Relaxed structures: amorphous Al45Si25Y25B5 oxide

A learned potential made each cell by melting and quenching, and DFT then relaxed it at 0 K.

A cell of the glass, with its volume free (Al17B2O62Si10Y9), relaxed in r2SCAN+rVV10:
100
Lattice="10.7385 0 0 0 10.7385 0 0 0 10.7385" pbc="T T T"
B 3.516 6.866 0.015
Al 8.406 9.018 0.21
Si 6.243 0.322 0.347
O 9.268 10.505 0.264
O 6.974 6.226 0.502
O 4.669 0.415 0.588
O 9.51 5.03 0.639
O 2.241 6.841 0.651
Al 1.026 8.053 0.657
Si 1.808 0.16 0.857
O 4.496 6.282 0.894
O 6.777 3.442 1.033
O 2.002 3.774 1.313
Al 8.464 6.239 1.376
O 0.504 0.885 1.495
Si 9.647 0.599 1.589
O 8.825 7.963 1.598
O 9.131 2.153 1.735
O 6.878 0.722 1.832
Al 5.927 5.73 1.889
O 0.517 8.777 2.148
Y 0.01 3.863 2.167
O 2.64 10.6 2.23
Al 4.322 0.376 2.301
Al 7.438 2.39 2.271
Y 2.867 5.587 2.39
O 4.979 4.598 2.842
O 7.903 5.538 2.865
O 0.668 5.837 2.897
O 9.24 10.443 2.902
O 5.979 7.147 3.061
Al 9.665 8.678 3.09
O 5.081 9.685 3.068
O 4.509 1.823 3.158
O 3.33 7.669 3.413
Si 4.872 8.155 3.666
Al 4.304 3.361 3.841
Y 1.861 9.189 3.882
O 7.528 2.176 3.992
Y 7.069 10.536 3.954
O 8.113 8.389 4.179
O 10.598 3.645 4.267
O 2.848 4.36 4.318
Al 7.581 6.588 4.268
O 10.685 8.313 4.598
Y 0.326 5.953 5
O 5.135 8.348 5.242
O 0.717 1.407 5.455
O 6.463 5.995 5.506
O 8.975 6.098 5.473
O 5.677 0.621 5.577
Al 8.123 1.97 5.647
O 8.431 0.269 5.672
Si 0.135 2.924 5.672
O 4.334 2.965 5.677
O 2.645 10.264 5.755
Al 2.917 4.068 6.043
Y 8.932 9.015 6.237
Si 5.387 1.957 6.444
O 9.405 2.941 6.397
O 1.196 3.919 6.427
Si 1.457 0.389 6.516
O 1.84 7.03 6.495
O 6.807 2.753 6.612
Al 6.001 7.281 6.632
O 0.406 9.932 6.929
Y 4.721 9.857 6.927
Y 7.808 4.854 6.957
O 6.9 8.807 7.025
O 3.651 5.057 7.276
Al 1.03 8.348 7.369
O 4.578 7.714 7.638
O 1.946 1.277 7.727
O 10.153 7.717 7.68
O 4.702 1.395 7.794
Al 3.119 6.762 7.806
O 6.683 6.263 8.032
O 2.2 8.216 8.661
O 9.521 5.514 8.786
Al 3.249 1.251 8.903
Al 4.157 4.458 8.903
O 3.567 10.179 8.935
Si 9.647 7.136 9.092
O 3.122 3.124 9.28
O 5.732 3.907 9.327
O 8.276 3.474 9.51
O 3.548 6.029 9.481
O 8.311 7.931 9.55
B 2.987 9.065 9.581
Y 6.008 7.447 9.686
Si 9.609 4.298 9.919
O 6.717 1.457 10.02
O 0.212 3.438 9.978
Si 6.815 3.09 10.179
O 10.634 7.434 10.282
O 3.91 8.245 10.335
O 2.264 1.292 10.525
Al 1.849 3.048 10.483
O 1.813 9.529 10.674
O 6.716 9.537 10.727

A cell of the glass, with its volume free (Al18B2O63Si9Y10), relaxed in r2SCAN+rVV10:
102
Lattice="10.7316 0 0 0 10.7316 0 0 0 10.7316" pbc="T T T"
Al 4.822 0.237 0
O 8.111 2.998 0.05
O 5.665 4.087 0.15
O 2.889 4.284 0.191
O 10.703 3.96 0.289
Si 1.805 0.049 0.378
O 0.699 1.236 0.394
O 7.653 8.255 0.437
Si 8.385 9.712 0.653
O 8.781 5.845 0.765
O 4.661 6.5 0.914
O 5.868 1.434 0.96
O 9.92 9.647 1.081
Al 10.38 5.439 1.299
O 4.609 9.802 1.558
Y 7.252 4.321 1.736
Al 2.314 4.629 1.797
O 1.259 6.139 1.836
O 1.972 10.219 1.883
Y 10.466 2.334 2.029
B 4.751 5.841 2.129
O 7.65 10.157 2.096
Al 6.919 1.01 2.256
Y 6.332 8.15 2.3
O 1.787 3.13 2.51
O 8.142 2.285 2.622
O 3.809 4.995 2.587
Si 3.35 9.705 2.604
O 10.022 4.566 2.787
O 5.947 6.012 2.81
O 3.028 8.107 2.929
Si 1.722 7.131 3.25
O 5.686 3.262 3.286
Y 9.806 9.545 3.301
O 8.32 7.856 3.422
O 0.487 8.042 3.627
O 3.5 0.078 3.823
O 10.571 0.996 3.808
Y 3.584 2.681 3.811
O 6.596 0.878 4.004
O 7.816 4.484 3.97
Al 7.116 2.639 4.154
O 5.505 8.981 4.165
Si 9.39 4.656 4.296
O 2.04 5.938 4.282
Al 6.733 10.086 4.896
O 9.874 3.271 4.993
Y 5.857 5.068 5.029
Si 0.03 1.913 5.131
O 4.212 6.55 5.125
O 3.684 4.279 5.228
O 9.593 5.943 5.225
Al 8.538 7.529 5.157
B 3.089 5.644 5.278
O 8.414 9.753 5.278
O 1.56 2.367 5.388
Al 4.049 10.541 5.492
O 6.831 7.488 5.705
Al 4.925 8.039 5.711
O 6.725 3.069 5.769
O 3.937 1.494 6.048
O 3.445 9.092 6.212
O 5.668 10.383 6.239
O 10.194 1.123 6.42
O 2.382 5.746 6.61
O 9.44 7.99 6.654
Al 2.573 2.228 6.808
O 7.056 5.476 6.938
Al 8.698 9.613 7.139
Y 6.049 1.696 7.169
Y 0.015 6.339 7.382
O 5.095 7.576 7.455
O 7.708 0.346 7.641
Al 6.775 7.225 7.551
Si 10.705 0.97 7.95
O 1.61 1.233 7.955
O 3.192 3.419 7.959
Si 2.689 5.006 8.022
O 1.369 7.867 8.093
O 7.527 8.686 8.243
Si 7.481 4.813 8.324
O 10.234 10.152 8.269
Y 3.467 8.456 8.415
O 9.099 4.674 8.538
O 6.722 3.433 8.599
O 1.198 4.784 8.638
O 10.245 2.167 8.923
O 3.745 5.842 8.949
Al 6.759 10.192 8.948
O 7.152 6.206 9.213
Al 0.325 8.777 9.154
O 5.65 1.22 9.301
O 9.928 7.476 9.496
O 5.131 9.591 9.584
Y 1.749 2.801 9.826
Al 9.461 3.462 9.78
O 1.613 9.565 10.059
Al 6.415 2.566 10.221
Al 8.414 7.004 10.206
O 7.868 10.68 10.255
Al 4.353 5.18 10.473
O 3.146 0.888 10.638

A cell of the glass, with its volume free (Al17B2O62Si10Y9), relaxed in r2SCAN+rVV10:
100
Lattice="10.7904 0 0 0 10.7904 0 0 0 10.7904" pbc="T T T"
Si 9.1 9.76 0.395
O 9.769 0.444 0.486
Al 5.862 6.207 0.53
Y 4.569 0.916 0.652
O 5.578 2.913 0.719
Y 2.633 5.723 0.802
O 7.551 9.69 0.834
Al 3.818 8.7 1.031
O 9.133 4.754 1.137
O 5.357 7.777 1.093
O 10.721 2.38 1.213
O 10.052 8.81 1.319
B 9.943 1.257 1.547
O 6.577 5.118 1.79
O 3.621 10.227 1.791
O 1.136 4.644 1.866
O 8.355 6.987 2.021
Si 8.145 5.382 2.241
O 2.683 7.548 2.177
Si 0.856 3.166 2.33
Al 5.474 3.615 2.308
O 3.978 4.676 2.324
O 2.037 2.146 2.627
O 9.446 1.144 2.795
O 4.787 1.935 2.829
Al 9.465 8.097 2.771
O 0.101 7.134 3.231
Si 1.699 7.542 3.474
O 10.697 3.258 3.697
Al 3.299 2.104 3.769
O 8.347 5.169 3.849
Al 3.653 5.216 3.943
O 6.238 3.454 3.968
O 8.803 9.159 3.963
O 6.883 0.314 4.147
Si 9.954 1.835 4.223
O 5.247 5.987 4.275
O 2.189 6.169 4.277
O 1.676 8.902 4.33
Al 5.766 1.635 4.413
O 6.159 8.696 4.528
O 3.319 3.641 4.724
Si 7.445 9.735 4.747
O 0.241 0.86 4.849
Y 10.722 5.321 4.753
Al 6.831 4.926 4.875
O 3.973 1.013 4.97
O 8.791 2.278 5.198
Si 5.604 7.331 5.189
Y 3.288 9.846 5.533
Y 10.533 9.699 5.562
O 4.16 7.744 5.849
O 10.495 7.47 5.896
O 6.808 6.609 5.97
O 6.055 1.803 6.221
O 1.21 4.396 6.34
O 8.063 9.772 6.259
Al 2.898 3.881 6.433
O 7.146 4.21 6.424
Al 7.65 2.56 6.451
O 9.445 5.557 6.603
B 9.523 6.94 6.674
O 1.611 10.063 6.862
O 3.876 5.164 7.041
Al 4.785 1.383 7.379
Al 3.778 6.833 7.398
O 4.448 10.432 7.39
O 3.264 2.446 7.467
O 8.831 7.558 7.68
O 10.065 10.246 7.725
Y 7.309 5.729 8.016
O 2.142 7.139 8.041
O 8.195 2.285 8.08
Y 0.445 5.406 8.105
Al 8.514 9.318 8.056
Si 0.819 10.422 8.24
O 4.995 7.622 8.32
Al 5.2 9.351 8.538
O 6.927 9.387 8.848
O 1.166 1.045 8.888
O 5.668 1.496 8.973
Al 2.169 2.44 8.959
O 6.336 3.913 9.122
Si 7.034 2.379 9.231
O 9.258 5.176 9.206
O 1.008 3.728 9.267
O 1.195 9.299 9.357
Si 1.772 7.823 9.492
O 9.231 8.984 9.772
Al 4.862 3.671 10.13
O 0.737 6.687 10.088
O 3.415 2.623 10.168
Y 9.668 3.284 10.209
O 7.099 6.919 10.238
O 4.903 9.687 10.295
O 4.533 5.349 10.521
O 2.988 7.783 10.517
O 7.89 2.181 10.556
Al 6.477 8.722 10.624
Y 9.34 6.829 10.676

A cell of the glass, with its volume free (Al16B2O60Si9Y10), relaxed in r2SCAN+rVV10:
97
Lattice="10.7965 0 0 0 10.7965 0 0 0 10.7965" pbc="T T T"
O 9.288 0.001 0.233
Si 9.937 1.494 0.344
Al 7.68 9.988 0.427
O 6.024 10.719 0.526
Y 1.334 6.147 0.567
O 8.28 8.247 0.555
O 0.878 8.466 0.577
O 0.719 1.303 0.655
O 5.588 2.316 0.663
Si 4.542 7.715 0.708
Y 2.076 10.275 0.706
O 3.647 6.427 1.028
O 3.957 9.158 1.149
B 5.587 1.093 1.164
Al 1.468 2.871 1.162
O 3.077 2.159 1.275
O 6.808 5.291 1.264
O 9.314 2.478 1.419
Y 4.634 4.268 1.434
Al 7.453 6.941 1.419
O 5.946 7.9 1.539
O 2.222 4.615 2.033
Al 5.529 9.684 2.125
O 7.415 10.069 2.328
O 5.01 0.705 2.412
O 2.061 0.044 2.732
Al 3.337 1.278 2.909
O 0.753 2.915 2.919
Al 7.392 4.708 2.875
O 8.203 6.406 2.986
O 9.746 0.5 3.163
Al 9.769 2.371 3.174
O 5.775 4.226 3.414
Si 1.961 3.904 3.48
O 3.394 3.081 3.633
O 8.392 3.482 3.643
Si 8.422 10.424 3.58
O 5.122 9.127 3.743
Y 0.607 9.642 3.819
O 0.159 7.285 3.883
O 2.648 7.992 4.071
O 9.074 9.011 4.065
Al 9.224 7.257 4.163
O 3.571 0.818 4.626
Al 4.871 3.375 4.648
O 1.704 5.003 4.61
Si 4.187 8.112 4.642
O 7.619 0.433 4.709
Al 1.57 6.764 4.745
O 4.8 6.645 4.844
O 10.047 2.366 5.038
Y 5.473 0.006 5.287
O 5.838 2.168 5.391
O 1.592 2.574 5.597
O 0.905 10.617 5.587
Al 2.257 0.877 5.723
Y 7.871 2.578 5.717
O 8.932 6.56 5.706
B 0.253 2.393 5.926
O 4.281 4.28 5.989
O 4.2 8.953 6.031
O 6.995 4.766 6.298
Al 5.302 5.732 6.287
O 1.781 6.723 6.472
Si 7.831 6.12 6.764
Y 2.356 4.551 6.889
O 6.54 7.097 6.91
O 6.27 10.162 7.218
O 2.942 0.613 7.285
O 10.764 2.323 7.274
O 8.459 0.866 7.588
O 4.264 6.158 7.696
Y 5.114 8.447 7.894
Al 1.685 7.468 8.025
Al 10.09 1.013 8.188
O 0.138 4.81 8.18
O 8.537 5.944 8.223
Si 7.092 0.246 8.314
O 10.712 7.528 8.251
O 2.569 8.944 8.331
Si 2.212 10.54 8.419
O 2.299 3.126 8.546
O 6.112 1.447 8.727
Si 10.068 6.055 8.738
O 0.541 10.603 8.656
Al 0.628 3.354 9.098
O 2.242 6.371 9.331
Al 3.983 5.946 9.415
O 7.587 9.903 9.392
Y 4.226 2.233 9.476
O 10.045 2.131 9.593
O 2.997 0.311 9.732
O 4.868 7.478 9.919
O 4.39 4.392 10.046
Y 9.993 8.676 10.082
O 10.112 6.33 10.336
O 0.899 3.976 10.737

A cell of the glass, with its volume free (Al17B2O60Si9Y9), relaxed in r2SCAN+rVV10:
97
Lattice="10.625 0 0 0 10.625 0 0 0 10.625" pbc="T T T"
O 4.529 2.745 0.014
O 0.849 8.652 0.125
O 3.087 0.216 0.508
O 5.401 5.894 0.479
O 5.634 0.138 0.602
O 7.85 5.864 0.644
Al 3.666 5.987 0.611
Al 8.504 4.226 0.849
Si 1.949 1.365 0.924
O 0.426 0.817 1.103
O 10.196 3.947 1.086
O 3.281 7.59 1.164
O 8.176 9.978 1.181
O 2.841 4.703 1.484
Si 6.56 6.323 1.541
Al 3.868 3.239 1.571
Al 1.612 8.045 1.579
O 6.443 7.989 1.763
Y 4.246 9.494 2.02
O 7.761 3.225 2.118
O 2.66 2.084 2.204
O 0.649 6.668 2.19
Y 9.189 1.463 2.324
O 8.951 7.701 2.306
Si 7.809 8.822 2.276
O 2.079 9.281 2.733
O 5.015 3.058 2.882
O 6.479 5.553 2.926
Y 0.809 4.451 3.003
Al 6.531 3.833 3.268
Si 10.095 7.096 3.267
O 10.447 2.65 3.512
O 7.605 9.438 3.713
O 10.181 0.092 4.019
O 9.602 5.771 4.08
O 4.755 10.359 4.051
O 0.126 8.181 4.237
Al 1.121 9.74 4.166
Y 3.827 1.893 4.449
O 2.443 3.638 4.395
O 1.969 0.767 4.485
O 1.854 5.89 4.543
B 2.806 4.924 4.602
O 8.016 1.288 4.679
Al 0.416 1.587 4.708
O 4.138 5.275 4.681
O 4.136 8.086 4.884
Al 8.617 10.277 4.871
O 6.68 3.603 5.056
Si 4.489 6.622 5.538
Si 4.734 9.531 5.463
Al 7.084 2.029 5.927
Al 9.38 5.413 5.916
O 6.025 6.445 5.851
O 1.471 9.454 5.903
O 10.387 4.05 5.989
Y 1.356 7.371 6.122
O 5.462 1.414 6.161
Al 6.446 4.825 6.313
O 0.528 1.521 6.438
O 8.797 9.635 6.416
O 5.964 9.132 6.46
O 9.934 6.919 6.649
O 3.808 10.337 6.581
Al 1.983 0.36 6.724
O 3.238 1.932 6.74
O 3.433 6.539 6.783
O 8.015 5.097 7.001
B 4.399 1.074 7.086
Al 0.41 3.079 7.232
Al 9.026 8.247 7.351
O 7.735 2.255 7.525
O 5.503 4.504 7.789
O 1.693 3.96 8.004
O 7.511 7.601 8.041
Si 6.226 8.636 8.004
O 1.68 0.174 8.427
O 1.815 7.691 8.434
O 4.629 1.185 8.505
Y 3.719 3.37 8.509
Al 3.429 6.97 8.475
O 5.011 7.734 8.65
O 10.092 2.655 8.734
O 10.01 8.745 8.737
Si 8.469 2.469 8.913
Y 6.968 5.651 9.008
O 6.713 9.807 8.968
Si 0.496 7.751 9.433
Y 0.051 0.163 9.549
O 3.183 5.614 9.587
O 10.583 6.282 9.715
O 7.972 3.762 9.802
O 8.369 1.181 9.957
Y 0.955 4.395 10.014
Al 4.458 1.005 10.238
O 1.93 2.424 10.323
Al 7.185 10.549 10.433

A cell of the glass, with its volume free (Al17BO62Si10Y10), relaxed in r2SCAN+rVV10:
100
Lattice="10.7699 0 0 0 10.7699 0 0 0 10.7699" pbc="T T T"
Al 1.104 10.015 0.044
Y 0.557 3.136 0.162
O 4.526 0.154 0.254
O 7.28 4.398 0.272
O 7.424 10.006 0.406
O 10.427 9.339 0.743
Si 7.147 8.495 0.927
O 2.864 7.297 1.035
Al 1.455 6.287 1.09
O 0.172 1.249 1.201
O 5.098 5.858 1.15
Y 3.955 3.989 1.266
O 1.679 4.589 1.4
O 2.071 10.503 1.41
Al 3.567 0.648 1.687
Y 6.351 0.848 1.708
O 5.809 8.486 1.841
Al 4.453 7.316 1.902
O 8.472 1.4 2.014
O 0.087 6.837 2.038
O 4.602 2.135 2.101
O 9.963 3.755 2.125
O 8.361 8.277 2.101
Al 10.365 8.626 2.358
Si 0.975 0.619 2.487
Al 10.156 5.382 2.846
Si 9.374 2.41 2.889
O 2.313 1.443 3.017
O 4.572 10.629 2.989
O 0.446 10.025 3.244
O 3.301 4.68 3.419
O 8.606 5.98 3.379
O 5.899 4.315 3.549
O 4.252 7.42 3.646
Si 8.388 7.59 3.626
O 10.684 1.683 3.65
O 6.393 1.276 4.149
O 8.444 3.004 4.12
Y 1.704 3.323 4.072
O 9.76 8.295 4.079
Al 4.549 1.209 4.21
O 0.271 5.049 4.278
Si 4.537 4.192 4.353
O 7.105 7.628 4.544
Y 5.447 9.164 4.539
O 3.964 2.749 4.888
Y 7.252 5.217 4.997
Si 7.421 2.134 5.092
Al 3.877 6.803 5.238
O 4.25 0.095 5.545
O 2.182 7.012 5.507
Y 10.751 10.314 5.478
O 4.637 5.206 5.673
O 8.413 1.098 5.898
O 6.695 3.266 5.976
Al 0.119 5.029 5.999
O 1.273 3.707 6.169
O 4.771 7.928 6.245
O 6.558 10.06 6.445
O 9.239 4.645 6.478
O 9.209 9.545 6.621
Si 8.031 10.576 6.898
O 1.054 1.024 6.999
Si 1.721 7.46 6.973
O 1.221 9.036 7.013
O 7.244 5.999 7.149
Al 4.861 0.081 7.188
O 0.472 6.337 7.214
Al 1.447 2.699 7.582
Y 5.272 3.798 7.766
Si 8.376 5.049 7.827
O 5.605 1.573 7.854
O 2.766 7.071 8.121
Y 5.81 7.631 8.148
Al 1.61 10.457 8.134
O 3.097 2.803 8.244
O 3.369 10.624 8.204
O 8.091 0.296 8.472
O 7.588 3.728 8.519
O 0.699 3.853 8.785
Al 0.283 5.58 8.846
O 5.648 9.948 8.756
O 9.318 5.637 8.989
O 5.523 5.656 9.046
Al 6.47 0.701 9.101
O 0.486 0.212 9.468
B 3.433 2.781 9.597
Al 4.09 9.821 9.706
O 2.209 9.166 9.799
O 4.626 3.349 9.937
Al 2.787 7.473 9.863
O 4.453 8.071 9.877
Si 7.807 3.229 10.101
O 1.209 6.399 10.102
O 9.307 2.677 10.239
O 6.971 1.806 10.39
Y 9.241 0.431 10.574
O 2.603 2.406 10.632
Al 6.278 5.788 10.625
O 7.163 7.348 10.567
